Relaxed point defects in GaSbZnTe (Pmn21)

Each is one defect in a periodic cell, named by the atoms that it adds and removes. Nearby atoms may have rearranged, and its site needn't be the most stable one. Unless it was free, the lattice is the bulk crystal's, which may come from another functional.

One interstitial H atom (Ga8HSb8Te8Zn8), relaxed in r2SCAN+rVV10 with the lattice free:
33
Lattice="8.6976 -0.0115 6.1354 8.6976 0.0115 -6.1354 0 8.6875 6.1191" pbc="T T T"
Ga 6.528 1.013 -3.056
Ga 10.88 1.059 -3.074
Sb 4.341 1.175 -1.57
Sb 8.714 1.175 -1.57
Sb 13.031 1.16 -1.539
Te 8.759 5.444 -1.436
Zn 13.024 3.239 0.042
Ga 8.691 7.734 0.014
Zn 4.345 3.219 0.056
Zn 8.71 3.219 0.056
Sb 6.528 7.578 1.508
Sb 10.86 7.593 1.519
Te 15.225 3.247 1.563
Te 2.185 3.302 1.59
Te 6.528 3.331 1.588
Te 10.871 3.302 1.59
Ga 10.873 1.048 3.061
Ga 6.528 1.136 3.139
Zn 2.194 5.501 3.083
Zn 6.528 5.523 3.107
Zn 10.861 5.501 3.083
Zn 15.225 5.11 3.394
Sb 8.722 1.149 4.596
Te 4.355 5.425 4.647
Te 8.7 5.425 4.647
Te 12.994 5.433 4.699
Ga 4.244 7.705 6.051
Ga 8.812 7.705 6.051
Ga 13.062 7.722 6.149
Zn 8.729 3.227 6.177
Sb 6.528 7.917 7.397
Sb 10.893 7.582 7.654
H 6.528 6.484 8.434
